Relaxed structures from a DFT study of the aqueous equilibrium [Hf(H3SiO4)(OH)3(H2O)2] + H4SiO4 ⇌ [Hf(H3SiO4)2(OH)2(H2O)2] + H2O; ligand, in any protonation state: silicate

They can include metastable forms and fragments. Learned potentials proposed many of the starting structures.

A dissolved species (12 H, 1 Hf, 12 O and 2 Si atoms, singlet), relaxed in B3LYP-D4 in a continuum of water:
27
pbc="F F F"
Hf 0.591 0.057 1.32
O 1.716 0.405 -0.337
Si 1.845 -0.311 -1.775
O 3.437 -0.456 -2.143
O 1.14 0.509 -3.004
O 1.1 -1.792 -1.665
O -1.201 0.153 0.291
Si -1.972 -0.028 -1.098
O -3.597 0.159 -0.96
O -1.69 -1.48 -1.809
O -1.477 1.089 -2.225
O 0.049 2.274 1.608
O 1.936 0.478 2.758
O 0.901 -1.94 1.059
O -0.849 -0.426 3.042
H 3.685 -0.838 -2.998
H 0.201 0.767 -2.866
H 1.052 -2.104 -0.724
H -4.042 -0.254 -0.205
H -0.743 -1.74 -1.862
H -1.493 2.024 -1.968
H 0.353 2.784 2.375
H -0.835 2.603 1.377
H 1.987 1.145 3.454
H 0.352 -2.618 1.478
H -0.641 -0.162 3.953
H -1.804 -0.299 2.922

A dissolved species (14 H, 1 Hf, 13 O and 2 Si atoms, singlet), relaxed in B3LYP-D4 in a continuum of water:
30
pbc="F F F"
Hf 0.906 0.518 0.485
O -2.771 -0.102 -1.694
Si -2.519 0.235 -0.108
O -1.091 0.909 0.185
O -2.662 -1.134 0.808
O -3.796 1.225 0.215
O 1.196 -0.219 -3.23
Si 0.727 -1.495 -2.315
O 0.904 -1.124 -0.766
O -0.848 -1.808 -2.735
O 1.518 -2.879 -2.732
O 0.164 0.946 2.717
O 1.719 1.391 -1.209
O 1.082 2.833 0.946
O 2.63 0.141 1.485
O 0.02 -1.448 1.649
H -2.117 -0.702 -2.119
H -1.816 -1.41 1.218
H -3.891 1.546 1.123
H -1.189 -2.699 -2.564
H 2.442 -2.969 -2.457
H 0.783 1.355 3.342
H -0.676 1.423 2.814
H 1.738 2.35 -1.323
H 1.45 0.534 -2.618
H 1.939 3.251 0.764
H 0.813 3.156 1.82
H 2.77 -0.088 2.413
H 0.41 -2.254 1.275
H 0.164 -1.481 2.609

A dissolved species (10 H, 1 Hf, 11 O and 2 Si atoms, singlet), relaxed in B3LYP-D4 in a continuum of water:
24
pbc="F F F"
Hf -0.809 -0.356 1.491
O -1.313 -1.174 -0.283
Si -0.991 -1.304 -1.852
O 0.536 -1.788 -2.174
O -2.029 -2.403 -2.485
O -1.143 0.172 -2.6
O 0.697 0.74 0.699
Si 1.571 1.343 -0.5
O 2.621 2.513 -0.038
O 0.684 2.089 -1.657
O 2.371 0.04 -1.156
O -2.583 0.463 1.909
O -0.35 -2.067 2.422
O -0.106 0.752 3.396
H 3.016 0.222 -1.857
H 0.011 1.521 -2.093
H -2.815 0.967 2.701
H -0.204 -2.142 3.376
H -1.965 -2.613 -3.428
H 0.849 0.768 3.579
H -2.005 0.613 -2.543
H 3.225 2.326 0.695
H 1.27 -1.223 -1.841
H -0.539 0.541 4.24

A dissolved species (12 H, 1 Hf, 12 O and 2 Si atoms, singlet), relaxed in B3LYP-D4 in a continuum of water:
27
pbc="F F F"
Hf 0.783 -0.448 -1.442
O 0.735 0.418 2.1
Si -0.484 -0.657 2.065
O -0.409 -1.249 0.501
O -0.381 -1.862 3.156
O -1.923 0.023 2.377
O -0.23 1.273 -1.109
Si -0.957 2.412 -0.252
O -1.225 3.703 -1.223
O -2.388 1.853 0.39
O -0.091 2.9 1.05
O -0.621 -1.51 -2.42
O 1.757 -2.526 -1.259
O 1.902 0.119 -3.003
O 2.196 -0.037 0.034
H 1.431 0.282 1.363
H -1.036 -1.944 0.242
H 0.433 -2.384 3.214
H -2.223 0.711 1.734
H -1.721 4.456 -0.87
H -3.041 1.481 -0.224
H 0.278 2.172 1.594
H -0.897 -2.434 -2.385
H 2.256 -2.761 -0.459
H 1.233 -3.308 -1.497
H 1.678 -0.075 -3.923
H 2.946 -0.609 0.246

A dissolved species with 12 outer waters (36 H, 1 Hf, 24 O and 2 Si atoms, singlet), relaxed in B3LYP-D4 in a continuum of water:
63
pbc="F F F"
Hf 0.104 -0.756 0.68
O 1.271 -0.925 -0.975
Si 1.223 -1.218 -2.562
O 2.738 -1.472 -3.129
O 0.594 0.021 -3.453
O 0.261 -2.514 -2.892
O -1.452 -0.272 -0.554
Si -2.497 -0.411 -1.752
O -4.02 -0.088 -1.234
O -2.527 -1.935 -2.387
O -2.072 0.557 -3.022
O 0.431 1.531 0.781
O 1.622 -0.678 2.085
O -0.244 -2.736 0.954
O -1.455 -0.3 2.235
H 3.407 -0.836 -2.765
H -0.375 0.196 -3.379
H 0.338 -3.278 -2.253
H -4.036 0.342 -0.348
H -1.648 -2.251 -2.692
H -1.926 1.522 -2.841
H 0.733 1.835 1.652
H -0.36 2.107 0.551
H 2.235 0.064 2.184
H -0.228 -3.17 1.84
H -1.284 -0.148 3.206
H -2.244 0.23 1.959
O 3.977 4.312 0.444
H 3.418 5.095 0.572
H 4.286 4.087 1.336
O 1.188 2.705 -3.09
H 1.75 2.675 -2.279
H 1.073 1.754 -3.311
O 1.165 -1.743 4.453
H 1.425 -1.342 3.567
H 1.977 -1.808 4.977
O 2.677 2.237 -0.822
H 1.937 1.943 -0.251
H 3.117 2.976 -0.339
O -3.515 1.187 1.201
H -2.958 1.925 0.85
H -4.175 1.603 1.776
O -2.741 -3.579 -0.014
H -1.881 -3.279 0.36
H -2.777 -3.126 -0.879
O -0.148 -3.926 3.454
H 0.326 -3.196 3.922
H -1.027 -3.957 3.861
O -0.881 0.008 4.825
H -0.128 -0.633 4.86
H -1.562 -0.363 5.406
O -1.699 2.988 0.187
H -1.682 3.88 0.567
H -1.645 3.11 -0.799
O 4.361 0.402 -1.998
H 4.853 0.919 -2.654
H 3.766 1.055 -1.552
O 0.49 -4.411 -1.016
H 0.23 -3.837 -0.243
H -0.214 -5.073 -1.084
O -1.393 3.107 -2.478
H -1.758 3.838 -2.999
H -0.419 3.055 -2.703

A dissolved species with 12 outer waters (36 H, 1 Hf, 24 O and 2 Si atoms, singlet), relaxed in B3LYP-D4 in a continuum of water:
63
pbc="F F F"
Hf 0.79 -0.32 0.728
O 1.831 -0.079 -1.031
Si 1.748 -0.833 -2.467
O 3.224 -1.274 -3.012
O 1.149 0.1 -3.668
O 0.737 -2.136 -2.284
O -0.967 -0.002 -0.253
Si -1.885 0.121 -1.559
O -3.35 0.759 -1.191
O -2.089 -1.369 -2.249
O -1.217 1.089 -2.711
O 0.38 1.841 1.271
O 2.392 -0.066 1.993
O 0.881 -2.35 0.456
O -0.534 -0.788 2.522
H 3.883 -1.626 -2.344
H 0.269 0.499 -3.468
H 0.714 -2.453 -1.346
H -3.849 0.316 -0.447
H -1.237 -1.83 -2.404
H -0.932 1.995 -2.396
H 0.718 2.242 2.086
H -0.524 2.211 1.097
H 2.917 0.741 2.083
H 0.196 -2.914 0.864
H -0.007 -0.78 3.367
H -1.33 -0.193 2.637
O 1.371 -0.793 4.406
H 1.895 -0.489 3.618
H 1.388 -0.051 5.029
O -3.371 -2.875 -0.095
H -2.91 -2.501 -0.872
H -2.662 -3.085 0.555
O -1.404 -3.337 1.806
H -1.215 -2.483 2.254
H -1.507 -3.995 2.51
O -4.495 -0.532 0.862
H -3.915 -0.189 1.575
H -4.135 -1.422 0.626
O 3.299 -3.522 0.526
H 3.604 -3.476 1.444
H 2.401 -3.09 0.529
O -3.258 5.137 1.207
H -3.444 5.301 2.145
H -2.688 5.875 0.938
O 4.919 -2.202 -1.195
H 4.354 -2.668 -0.521
H 5.326 -1.463 -0.718
O -2.7 0.747 2.624
H -2.997 1.093 3.48
H -2.52 1.536 2.057
O 2.202 2.66 -1.405
H 2.122 1.694 -1.227
H 2.65 3.021 -0.626
O -2.134 2.708 0.744
H -2.68 2.261 0.068
H -2.545 3.593 0.91
O -0.418 3.427 -1.699
H -0.861 3.403 -0.832
H 0.531 3.211 -1.518
O 4.343 -0.148 -5.278
H 3.936 -0.552 -4.478
H 3.608 0.3 -5.722

A dissolved species with 12 outer waters (38 H, 1 Hf, 25 O and 2 Si atoms, singlet), relaxed in B3LYP-D4 in a continuum of water:
66
pbc="F F F"
Hf -0.665 -0.617 0.486
O 0.658 -0.678 -1.052
Si 1.328 -0.875 -2.482
O 2.961 -1.003 -2.337
O 1.041 0.393 -3.501
O 0.705 -2.2 -3.246
O -2.204 -0.165 -0.81
Si -2.526 -0.243 -2.384
O -4.132 -0.069 -2.655
O -2.14 -1.667 -3.108
O -1.653 0.907 -3.208
O -1.719 0.953 1.863
O 0.921 -0.599 1.868
O -0.696 -2.657 0.126
O -2.05 -1.574 2.093
H 3.276 -0.879 -1.419
H 0.089 0.663 -3.523
H 0.785 -3.016 -2.676
H -4.625 0.444 -1.963
H -1.193 -1.908 -3.198
H -1.612 1.787 -2.757
H -1.074 1.383 2.48
H -2.238 1.662 1.403
H 0.906 0.108 2.54
H -1.322 -3.211 0.609
H -1.719 -2.356 2.623
H -2.343 -0.894 2.72
O 0.123 1.674 0.051
H 0.033 2.271 0.809
H 1.096 1.72 -0.171
O -1.046 -3.691 3.351
H -0.078 -3.529 3.206
H -1.164 -3.705 4.313
O -5.368 1.399 -0.721
H -5.755 0.821 -0.046
H -4.639 1.877 -0.257
O 0.902 -4.122 -1.381
H 0.247 -3.617 -0.814
H 1.743 -3.986 -0.888
O 2.745 1.993 -0.307
H 3.093 1.091 -0.122
H 2.872 2.171 -1.271
O 2.849 2.418 -3.011
H 2.486 3.282 -3.259
H 2.159 1.762 -3.272
O 1.528 -3.04 2.729
H 2.127 -2.981 3.488
H 1.329 -2.091 2.466
O -1.476 3.089 -1.622
H -1.119 3.946 -1.9
H -0.771 2.655 -1.08
O 2.182 3.376 2.046
H 1.852 4.259 1.819
H 2.422 2.963 1.185
O 3.023 -3.495 0.366
H 2.508 -3.484 1.203
H 3.219 -2.547 0.23
O 3.295 -0.607 0.501
H 4.014 -0.574 1.15
H 2.448 -0.595 1.03
O 0.376 1.808 3.376
H 1.016 2.424 2.935
H 0.341 2.077 4.306
O -3.233 2.735 0.46
H -2.665 3.003 -0.304
H -3.472 3.559 0.911

A dissolved species with 12 outer waters (38 H, 1 Hf, 25 O and 2 Si atoms, singlet), relaxed in B3LYP-D4 in a continuum of water:
66
pbc="F F F"
Hf 0.206 -0.045 0.007
O 1.504 -0.506 -1.556
Si 1.475 -1.486 -2.845
O 2.899 -2.251 -3.07
O 1.157 -0.668 -4.238
O 0.249 -2.576 -2.62
O -1.598 0.001 -1.041
Si -2.136 0.049 -2.562
O -3.654 0.634 -2.671
O -2.211 -1.426 -3.275
O -1.057 0.952 -3.452
O -0.77 1.813 0.97
O 1.9 0.436 1.157
O 0.033 -2.128 -0.045
O -0.649 -0.626 2.039
H 3.658 -1.988 -2.48
H 0.378 -0.073 -4.175
H 0.062 -2.614 -1.632
H -3.886 1.393 -2.071
H -1.392 -1.963 -3.168
H -0.536 1.57 -2.903
H -0.317 2.199 1.734
H -1.745 1.756 1.201
H 1.736 0.531 2.107
H -0.744 -2.547 0.374
H -0.389 -1.474 2.5
H -0.749 0.055 2.72
O 0.579 1.916 -1.298
H 0.696 2.78 -0.816
H 1.381 1.814 -1.835
O -0.003 -2.958 3.142
H 0.263 -2.985 4.074
H 0.795 -3.223 2.611
O -3.36 1.604 1.415
H -3.738 1.882 2.284
H -3.546 0.643 1.307
O -2.18 -3.445 1.288
H -2.704 -2.619 1.198
H -1.65 -3.339 2.099
O -3.502 -1.045 0.656
H -2.826 -0.737 0
H -4.298 -1.232 0.135
O -4.248 2.633 -0.965
H -3.941 2.327 -0.076
H -3.725 3.427 -1.155
O 4.901 -1.387 -1.465
H 4.577 -1.497 -0.539
H 4.735 -0.433 -1.636
O -4.356 2.491 3.811
H -4.293 1.841 4.53
H -5.301 2.707 3.764
O 3.83 -1.467 1.094
H 4.452 -1.267 1.81
H 3.152 -0.737 1.117
O 3.741 1.138 -1.837
H 2.957 0.563 -1.679
H 3.786 1.7 -1.034
O 1.295 4.18 -0.039
H 2.112 3.728 0.289
H 0.788 4.4 0.757
O 3.399 2.553 0.564
H 2.864 1.754 0.848
H 4.084 2.675 1.237
O 1.914 -3.498 1.299
H 1.268 -3.022 0.709
H 2.68 -2.883 1.329

A dissolved species (10 H, 1 Hf, 9 O and 1 Si atoms, singlet), relaxed in B3LYP-D4 in a continuum of water:
21
pbc="F F F"
Hf -0.755 0.869 -0.675
O -0.144 -1.922 3.149
Si 0.358 -0.896 1.972
O -0.691 -0.6 0.797
O 1.687 -1.526 1.189
O 0.746 0.48 2.778
O 0.135 2.131 0.664
O -0.366 1.804 -2.415
O -2.675 1.416 -0.454
O -1.363 -0.949 -1.974
O 1.393 -0.012 -1.085
H -0.257 -2.858 2.924
H 2.502 -1.678 1.689
H 0.632 1.26 2.179
H 0.701 2.862 0.38
H 0.351 1.729 -3.057
H -3.251 1.749 -1.155
H -1.102 -0.958 -2.909
H -1.163 -1.833 -1.625
H 1.562 -0.401 -1.957
H 1.7 -0.667 -0.414

A dissolved species (12 H, 1 Hf, 10 O and 1 Si atoms, singlet), relaxed in B3LYP-D4 in a continuum of water:
24
pbc="F F F"
Hf 0.887 0.14 0.647
O -0.91 -0.754 0.059
Si -2.314 -0.069 -0.292
O -2.076 0.633 -1.785
O -2.743 1.068 0.814
O -3.612 -1.073 -0.332
O 0.804 0.061 2.699
O 1.489 -2.006 1.41
O 1.631 -1.228 -1.189
O 2.798 0.8 0.455
O -0.127 1.921 1.04
O 0.603 1.252 -1.478
H 1.06 -1.983 -1.404
H -1.926 1.559 1.085
H 0.439 0.857 3.11
H -3.64 -1.761 -1.013
H 2.248 -2.474 1.027
H 3.301 0.889 -0.365
H 1.114 0.755 -2.137
H -0.09 2.587 0.339
H -0.336 1.173 -1.771
H 1.633 -1.976 2.37
H 2.534 -1.582 -1.147
H -2.767 1.211 -2.143

A dissolved species (8 H, 1 Hf, 8 O and 1 Si atoms, singlet), relaxed in B3LYP-D4 in a continuum of water:
18
pbc="F F F"
Hf 1.298 -0.66 -0.82
O 0.481 0.159 0.847
Si -0.745 0.777 1.667
O -0.558 2.341 2.13
O -2.046 0.635 0.65
O -0.946 -0.072 3.053
O 1.534 0.358 -2.535
O 1.231 -2.654 -1.032
O 3.197 -0.512 -0.202
O -0.956 -0.697 -1.432
H 3.995 -0.69 -0.718
H 0.437 -3.109 -1.345
H -1.557 -0.199 -0.826
H 0.82 0.514 -3.167
H -0.511 3.025 1.445
H -1.549 0.272 3.729
H -1.208 -0.467 -2.34
H -2.916 0.98 0.897

A dissolved species (10 H, 1 Hf, 9 O and 1 Si atoms, singlet), relaxed in B3LYP-D4 in a continuum of water:
21
pbc="F F F"
Hf -0.068 -1.324 -0.173
O -0.06 2.575 0.174
Si 0.236 1.595 1.489
O 0.828 0.247 0.856
O -1.146 1.3 2.323
O 1.197 2.369 2.569
O 0.786 -2.836 0.834
O -1.733 -1.011 0.972
O -0.853 -2.362 -1.707
O 1.807 -1.064 -1.51
O -0.807 0.497 -1.485
H -2.621 -1.213 0.646
H -1.219 -2.112 -2.565
H 1.718 -1.258 -2.457
H 0.893 -3.739 0.507
H -0.574 1.385 -1.127
H 2.01 2.787 2.249
H -0.54 3.406 0.308
H -1.581 0.481 1.971
H 2.288 -0.223 -1.447
H -0.564 0.5 -2.424

A dissolved species with 12 outer waters (34 H, 1 Hf, 21 O and 1 Si atoms, singlet), relaxed in B3LYP-D4 in a continuum of water:
57
pbc="F F F"
Hf -0.784 -0.886 -0.105
O -1.292 2.831 0.742
Si -0.866 1.792 1.964
O -0.106 0.582 1.227
O -2.212 1.219 2.727
O 0.025 2.569 3.09
O 0.425 -2.391 0.517
O -2.37 -1.062 1.185
O -1.462 -1.91 -1.73
O 0.863 0.097 -1.315
O -1.968 0.848 -1.059
H -3.216 -1.421 0.881
H -2.048 -1.564 -2.416
H 0.896 -0.051 -2.296
H 0.936 -2.326 1.357
H -1.829 1.716 -0.618
H 0.89 2.895 2.735
H -1.909 3.592 0.937
H -2.487 0.36 2.31
H 0.955 1.073 -1.169
H -1.815 0.973 -2.038
O 3.285 -4.361 1.067
H 2.408 -4.799 0.997
H 3.296 -3.805 0.26
O 2.165 -2.316 2.7
H 2.484 -1.439 2.396
H 2.7 -2.983 2.214
O -3.037 4.747 1.382
H -3.611 4.197 1.974
H -3.605 5.004 0.64
O 0.583 -3.006 -3.211
H -0.182 -2.714 -2.653
H 1.336 -3.021 -2.58
O 1.028 2.796 -0.805
H 0.146 2.986 -0.412
H 1.111 3.388 -1.567
O 2.541 -2.766 -1.171
H 2.981 -1.916 -1.329
H 1.781 -2.551 -0.569
O -1.579 0.985 -3.699
H -0.73 0.521 -3.889
H -1.477 1.871 -4.078
O 0.788 -0.424 -3.962
H 0.771 -1.414 -3.853
H 1.538 -0.218 -4.54
O -4.307 3.001 3.069
H -3.629 2.291 2.972
H -5.125 2.62 2.714
O 2.372 3.1 1.726
H 2.655 2.161 1.78
H 2.027 3.169 0.811
O 2.58 0.273 1.648
H 2.976 0.099 0.781
H 1.609 0.353 1.465
O 0.576 -5.123 0.601
H 0.504 -5.491 -0.293
H 0.414 -4.152 0.49

A dissolved species with 12 outer waters (34 H, 1 Hf, 21 O and 1 Si atoms, singlet), relaxed in B3LYP-D4 in a continuum of water:
57
pbc="F F F"
Hf -0.832 -1.152 0.259
O -1.278 2.651 1.157
Si -0.977 1.515 2.328
O -0.232 0.319 1.567
O -2.424 0.975 2.932
O -0.118 2.144 3.562
O 0.393 -2.599 0.973
O -2.484 -1.349 1.466
O -1.505 -2.182 -1.379
O 0.846 -0.181 -0.968
O -1.982 0.607 -0.738
H -3.302 -1.728 1.115
H -2.157 -1.864 -2.018
H 0.876 -0.359 -1.948
H 1.033 -2.33 1.663
H -1.855 1.475 -0.303
H 0.846 1.872 3.573
H -1.905 3.408 1.33
H -2.667 0.114 2.497
H 0.853 0.809 -0.865
H -1.8 0.734 -1.712
O 0.869 2.492 -0.563
H 0.075 2.706 -0.017
H 0.841 3.087 -1.328
O 0.816 -0.724 -3.59
H 0.765 -1.713 -3.489
H 1.602 -0.534 -4.122
O -4.528 2.74 3.111
H -3.832 2.04 3.055
H -5.288 2.379 2.629
O -1.508 0.78 -3.367
H -1.347 1.675 -3.701
H -0.675 0.284 -3.543
O 2.231 -3.58 -0.791
H 2.861 -2.837 -0.737
H 1.531 -3.308 -0.142
O 2.432 1.332 3.423
H 2.428 0.369 3.223
H 2.724 1.748 2.575
O 0.462 -3.287 -2.879
H -0.304 -2.962 -2.332
H 1.176 -3.435 -2.209
O -3.055 4.57 1.711
H -3.703 3.991 2.189
H -3.526 4.886 0.924
O 3.325 -1.025 -0.008
H 4.023 -0.392 -0.231
H 2.492 -0.646 -0.372
O -0.144 -5.575 -4.279
H 0.08 -4.747 -3.788
H 0.118 -5.397 -5.194
O 2.48 -1.38 2.589
H 2.898 -1.245 1.703
H 3.098 -1.945 3.077
O 3.156 2.456 1
H 3.745 1.829 0.552
H 2.352 2.491 0.43

A dissolved species with 12 outer waters (36 H, 1 Hf, 22 O and 1 Si atoms, singlet), relaxed in B3LYP-D4 in a continuum of water:
60
pbc="F F F"
Hf -0.344 -1.126 0.371
O -0.464 2.832 0.894
Si 0.352 1.846 1.955
O 0.763 0.495 1.171
O -0.68 1.485 3.179
O 1.629 2.634 2.603
O 1.132 -2.44 1.013
O -1.386 -0.807 2.135
O -1.043 -1.859 -1.472
O 1.366 -0.652 -1.253
O -1.568 0.628 -0.425
H -2.212 -1.286 2.285
H -0.928 -1.251 -2.217
H 1.542 -1.485 -1.752
H 1.423 -3.067 0.333
H -1.354 1.512 -0.052
H 2.339 2.908 1.973
H 0.097 3.173 0.136
H -1.097 0.592 2.973
H 2.215 -0.391 -0.818
H -1.733 0.769 -1.407
O -1.684 -3.029 0.722
H -1.323 -3.565 1.474
H -1.689 -3.615 -0.052
O -1.877 1.128 -2.988
H -2.213 0.381 -3.54
H -0.92 1.23 -3.187
O -3.03 -0.94 -4.407
H -3.227 -1.612 -3.707
H -2.439 -1.392 -5.028
O -2.455 3.237 4.333
H -3.284 2.756 4.478
H -1.835 2.566 3.957
O 3.301 0.346 0.371
H 3.681 -0.382 0.911
H 2.398 0.46 0.775
O 3.584 -1.843 2.047
H 4.14 -2.608 1.841
H 2.68 -2.084 1.709
O 1.21 -3.197 -2.303
H 0.286 -2.934 -2.068
H 1.198 -3.348 -3.26
O 1.191 3.572 -1.064
H 2.059 3.449 -0.623
H 1.134 2.857 -1.741
O 0.868 1.495 -2.903
H 1.081 0.692 -2.369
H 1.478 1.479 -3.655
O -3.469 -2.629 -2.28
H -3.445 -3.573 -2.495
H -2.572 -2.422 -1.896
O 3.434 3.058 0.565
H 4.282 3.524 0.62
H 3.645 2.099 0.461
O -0.198 -4.078 2.731
H 0.443 -3.53 2.206
H 0.113 -4.991 2.642
O -2.377 4.641 1.875
H -1.709 4.051 1.465
H -2.509 4.24 2.761

A dissolved species with 12 outer waters (36 H, 1 Hf, 22 O and 1 Si atoms, singlet), relaxed in B3LYP-D4 in a continuum of water:
60
pbc="F F F"
Hf -0.148 -1.035 0.451
O -0.115 2.906 0.414
Si 0.48 2.067 1.723
O 0.889 0.612 1.182
O -0.697 1.957 2.872
O 1.716 2.89 2.407
O 1.261 -2.191 1.476
O -1.544 -0.385 1.833
O -0.809 -2.033 -1.278
O 1.617 -0.773 -1.069
O -1.03 0.677 -0.845
H -2.366 -0.884 1.929
H -0.693 -1.55 -2.114
H 1.837 -1.636 -1.482
H 1.513 -3.019 1.041
H -0.667 1.566 -0.608
H 2.556 2.933 1.872
H -0.972 3.397 0.527
H -1.213 1.128 2.689
H 2.46 -0.404 -0.702
H -0.987 0.565 -1.833
O -1.428 -2.954 1.069
H -1.157 -3.264 1.968
H -1.275 -3.7 0.468
O -3.649 1.583 -0.178
H -4.113 1.667 -1.045
H -2.798 1.149 -0.396
O -3.693 -0.532 -3.613
H -3.692 -1.192 -2.865
H -4.063 -0.995 -4.38
O -4.917 1.722 -2.639
H -4.511 0.929 -3.068
H -4.605 2.476 -3.162
O 3.519 -1.057 2.338
H 4.135 -1.773 2.552
H 2.673 -1.511 2.054
O 3.934 2.894 0.893
H 4.728 2.978 1.467
H 3.965 1.972 0.546
O -3.489 -2.153 -1.477
H -2.499 -2.175 -1.351
H -3.753 -3.076 -1.606
O -0.192 -3.318 3.485
H 0.483 -2.899 2.891
H 0.172 -4.186 3.714
O -1.026 0.003 -3.426
H -1.98 -0.139 -3.647
H -0.666 0.575 -4.12
O 3.905 0.247 0.02
H 3.879 -0.249 0.884
H 4.717 -0.042 -0.424
O 1.476 -3.46 -1.882
H 0.557 -3.144 -1.7
H 1.479 -3.696 -2.822
O -2.586 3.962 0.632
H -3.052 3.144 0.314
H -2.787 4.644 -0.027
O 6.127 3.193 2.587
H 6.986 3.054 2.159
H 6.103 2.535 3.3

A dissolved species (4 H, 4 O and 1 Si atoms, singlet), relaxed in B3LYP-D4 in a continuum of water:
9
pbc="F F F"
O -0.85 0.36 1.37
Si 0.003 0.155 -0.009
O 1.586 0.243 0.387
O -0.35 1.387 -1.017
O -0.37 -1.235 -0.791
H -0.774 -0.293 2.082
H 2.252 0.018 -0.281
H -1.236 1.449 -1.404
H -0.261 -2.084 -0.336

A dissolved species with 12 outer waters (28 H, 16 O and 1 Si atoms, singlet), relaxed in B3LYP-D4 in a continuum of water:
45
pbc="F F F"
O -0.035 2.425 1.359
Si 0.262 1.266 0.244
O -0.469 -0.157 0.608
O -0.315 1.892 -1.148
O 1.87 0.958 0.199
H -1.467 -0.175 0.71
H -0.564 1.258 -1.891
H 0.392 2.347 2.26
H 2.158 0.125 -0.276
O -2.907 3.001 -1.082
H -3.057 2.99 -0.112
H -1.958 2.758 -1.155
O 1.187 2.227 3.723
H 0.726 1.626 4.329
H 1.998 1.736 3.435
O 3.319 0.987 2.552
H 2.852 0.926 1.685
H 3.472 0.068 2.82
O -2.817 2.59 1.707
H -3.131 3.106 2.465
H -1.834 2.642 1.727
O -0.8 -3.825 -1.02
H -0.26 -3.498 -0.261
H -0.504 -4.736 -1.165
O -3.101 -0.086 0.893
H -3.168 0.819 1.27
H -3.408 0.012 -0.037
O 0.368 -1.995 -2.782
H -0.082 -2.677 -2.232
H 1.148 -1.736 -2.241
O -3.637 0.459 -1.781
H -3.502 1.426 -1.604
H -4.508 0.381 -2.198
O -1.132 0.266 -3.037
H -2.043 0.135 -2.696
H -0.656 -0.598 -2.933
O 2.433 -1.357 -0.967
H 2.046 -1.936 -0.272
H 3.371 -1.639 -1.086
O 0.745 -2.55 0.867
H 0.887 -2.809 1.789
H 0.281 -1.674 0.891
O 5.061 -2.055 -1.373
H 5.608 -1.935 -0.58
H 5.174 -2.991 -1.605

A dissolved species (12 H, 1 Hf, 12 O and 2 Si atoms, singlet), relaxed in B3LYP-D4 in a continuum of water:
27
pbc="F F F"
Hf 1.18 0.115 -0.397
O -2.315 1.423 -0.383
Si -1.385 1.972 0.853
O 0.147 1.553 0.603
O -1.649 3.581 1.039
O -1.827 1.301 2.301
O -1.051 -1.287 2.952
Si -0.43 -2.058 1.646
O 0.848 -1.285 1.024
O -0.066 -3.535 2.268
O -1.556 -2.211 0.452
O 3.082 0.622 -0.042
O 2.067 -1.482 -1.784
O -0.588 -0.422 -1.39
O 1.38 1.512 -2.215
H -1.633 4.143 0.25
H 0.779 1.415 -2.972
H -1.35 -1.647 -0.336
H 2.965 -1.375 -2.136
H 3.889 0.826 -0.529
H -0.641 -0.655 -2.327
H 0.289 -4.202 1.663
H -2.722 1.472 2.633
H -1.342 -0.36 2.798
H 2.253 1.736 -2.576
H -1.851 0.709 -0.896
H 1.529 -1.861 -2.498

A dissolved species (14 H, 1 Hf, 13 O and 2 Si atoms, singlet), relaxed in B3LYP-D4 in a continuum of water:
30
pbc="F F F"
Hf -0.703 -1.079 0.141
O -1.286 0.563 1.236
Si -0.84 2.025 1.721
O -1.627 2.547 3.061
O -1.144 3.196 0.613
O 0.787 1.973 2.067
O 0.945 -0.258 -0.846
Si 1.193 1.187 -1.492
O 2.123 1.143 -2.846
O -0.27 1.909 -1.745
O 1.98 2.236 -0.481
O 0.755 -0.884 2.016
O -0.948 -2.519 -1.753
O -1.893 -2.421 1.054
O -1.954 -0.103 -1.228
O 0.883 -2.856 0.294
H -0.889 2.952 -0.304
H -1.909 -3.379 1.166
H 1.952 0.448 -3.499
H -0.666 -3.442 -1.645
H 0.978 0.057 2.184
H 0.514 -3.74 0.451
H -2.182 -0.592 -2.03
H -1.667 1.962 3.832
H 2.948 2.211 -0.462
H 1.368 2.134 1.291
H -1.017 1.24 -1.673
H 1.594 -1.357 1.903
H -0.495 -2.205 -2.553
H 1.471 -2.946 -0.474

A dissolved species (10 H, 1 Hf, 11 O and 2 Si atoms, singlet), relaxed in B3LYP-D4 in a continuum of water:
24
pbc="F F F"
Hf -0.064 -0.352 1.684
O 1.582 -0.117 0.544
Si 2.299 -0.022 -0.89
O 1.959 1.509 -1.442
O 3.913 -0.295 -0.849
O 1.769 -1.142 -1.959
O -1.324 0.04 0.146
Si -1.553 0.554 -1.356
O -0.968 -0.66 -2.33
O -0.792 1.964 -1.692
O -3.116 0.897 -1.71
O -2.071 -0.47 2.823
O 0.393 1.012 3.07
O 0.23 -2.275 2.148
H -0.156 1.287 3.817
H -3.791 0.23 -1.518
H -2.775 -1.015 2.433
H 2.369 1.784 -2.276
H -0.205 -2.732 2.881
H -1.094 -0.562 -3.286
H 4.454 0.213 -0.227
H 0.808 -1.102 -2.162
H 0.188 1.944 -1.619
H -2.053 -0.689 3.769

A dissolved species (12 H, 1 Hf, 12 O and 2 Si atoms, singlet), relaxed in B3LYP-D4 in a continuum of water:
27
pbc="F F F"
Hf 1.1 0.154 -0.479
O -2.413 1.221 -0.115
Si -1.373 2.024 0.863
O 0.14 1.714 0.405
O -1.709 3.629 0.919
O -1.698 1.479 2.393
O -0.02 -3.396 2.357
Si -0.493 -1.985 1.66
O 0.726 -1.107 1.058
O -1.537 -2.313 0.429
O -1.235 -1.224 2.908
O 3.016 0.651 -0.196
O 1.949 -1.602 -1.701
O -0.687 -0.456 -1.391
O 1.298 1.348 -2.433
H -1.465 4.177 0.158
H 2.173 1.522 -2.816
H -1.44 -0.271 2.78
H 2.843 -1.553 -2.077
H 3.836 0.734 -0.698
H -0.801 -0.606 -2.339
H -1.371 -1.739 -0.362
H -1.319 1.968 3.14
H 0.346 -4.081 1.778
H 0.693 1.183 -3.174
H -1.949 0.569 -0.704
H 1.391 -2.045 -2.361
